Relaxed point defects in V4GaC3 (P63/mmc)

Each is one defect in a periodic cell, named by the atoms that it adds and removes. Nearby atoms may have rearranged, and its site needn't be the most stable one. Unless it was free, the lattice is the bulk crystal's, which may come from another functional.

One Ga vacancy (C54Ga17V72), relaxed in r2SCAN:
143
Lattice="-8.7487 0 0 4.3743 -7.5766 0 0 0 22.4508" pbc="T T T"
C -2.916 -5.051 0.006
C 2.916 -5.051 0.006
C 0 -5.049 0.008
C -4.374 -2.525 0.006
C -1.456 -2.527 0.008
C 1.456 -2.527 0.008
C -5.832 0 0.006
C -2.917 0 0.006
C 0 0 0.006
V -4.374 -5.893 1.246
V -1.456 -5.893 1.239
V 1.456 -5.893 1.239
V -5.833 -3.366 1.239
V -2.916 -3.366 1.239
V -7.289 -0.843 1.239
V -4.374 -0.842 1.246
V -1.459 -0.843 1.239
V 0 -3.367 1.253
C -2.914 -6.736 2.455
C 0 -6.734 2.455
C 2.914 -6.736 2.455
C -4.374 -4.207 2.455
C -1.468 -4.215 2.463
C 1.468 -4.215 2.463
C -5.833 -1.684 2.455
C -2.916 -1.684 2.455
C 0 -1.672 2.463
V -1.462 -7.574 3.506
V 1.462 -7.574 3.506
V 0 -5.055 3.51
V -2.908 -5.046 3.492
V 2.908 -5.046 3.492
V -7.287 -2.524 3.51
V -4.374 -2.53 3.506
V -1.461 -2.524 3.51
V 0 -0.009 3.492
Ga -1.552 -5.885 5.613
Ga 1.552 -5.885 5.613
Ga -5.793 -3.453 5.613
Ga -2.956 -3.453 5.613
Ga 0 -3.367 5.613
Ga -7.345 -0.765 5.613
Ga -4.374 -0.842 5.613
Ga -1.404 -0.765 5.613
V -1.462 -7.574 7.72
V 1.462 -7.574 7.72
V 0 -5.055 7.715
V -2.908 -5.046 7.734
V 2.908 -5.046 7.734
V -7.287 -2.524 7.715
V -4.374 -2.53 7.72
V -1.461 -2.524 7.715
V 0 -0.009 7.734
C -2.914 -6.736 8.77
C 0 -6.734 8.771
C 2.914 -6.736 8.77
C -4.374 -4.207 8.77
C -1.468 -4.215 8.763
C 1.468 -4.215 8.763
C -5.833 -1.684 8.771
C -2.916 -1.684 8.771
C 0 -1.672 8.763
V -4.374 -5.893 9.98
V -1.456 -5.893 9.986
V 1.456 -5.893 9.986
V -5.833 -3.366 9.986
V -2.916 -3.366 9.986
V 0 -3.367 9.972
V -7.289 -0.843 9.986
V -4.374 -0.842 9.979
V -1.459 -0.843 9.986
C -2.916 -5.051 11.219
C 2.916 -5.051 11.219
C 0 -5.049 11.217
C -4.374 -2.525 11.219
C -1.456 -2.527 11.217
C 1.456 -2.527 11.217
C -5.832 0 11.219
C -2.917 0 11.219
C 0 0 11.219
V -1.457 -4.209 12.449
V 1.457 -4.209 12.449
V 0 -1.685 12.449
V -2.916 -6.735 12.451
V 0 -6.735 12.45
V 2.916 -6.735 12.451
V -4.374 -4.209 12.451
V -5.833 -1.684 12.45
V -2.916 -1.684 12.45
C -4.374 -5.893 13.663
C -1.458 -5.893 13.663
C 1.458 -5.893 13.663
C -5.833 -3.367 13.663
C -2.916 -3.367 13.663
C 0 -3.367 13.662
C -7.291 -0.842 13.663
C -4.374 -0.842 13.662
C -1.458 -0.842 13.663
V -2.916 -5.051 14.717
V 0 -5.051 14.716
V 2.916 -5.051 14.717
V -4.374 -2.526 14.717
V -1.458 -2.525 14.716
V 1.458 -2.525 14.716
V -5.832 0 14.717
V -2.916 0 14.717
V 0 0 14.717
Ga -2.916 -6.735 16.838
Ga 0 -6.735 16.838
Ga 2.916 -6.735 16.838
Ga -4.374 -4.209 16.838
Ga -1.458 -4.209 16.838
Ga 1.458 -4.209 16.838
Ga -5.832 -1.684 16.838
Ga -2.916 -1.684 16.838
Ga 0 -1.684 16.838
V -2.916 -5.051 18.96
V 0 -5.051 18.96
V 2.916 -5.051 18.96
V -4.374 -2.526 18.959
V -1.458 -2.525 18.96
V 1.458 -2.525 18.96
V -5.832 0 18.959
V -2.916 0 18.959
V 0 0 18.96
C -4.374 -5.893 20.013
C -1.458 -5.893 20.014
C 1.458 -5.893 20.014
C -5.833 -3.367 20.014
C -2.916 -3.367 20.014
C 0 -3.367 20.014
C -7.291 -0.842 20.014
C -4.374 -0.842 20.014
C -1.458 -0.842 20.014
V -2.916 -6.735 21.225
V 0 -6.735 21.226
V 2.916 -6.735 21.225
V -4.374 -4.209 21.225
V -1.457 -4.209 21.228
V 1.457 -4.209 21.228
V -5.833 -1.684 21.226
V -2.916 -1.684 21.226
V 0 -1.685 21.228
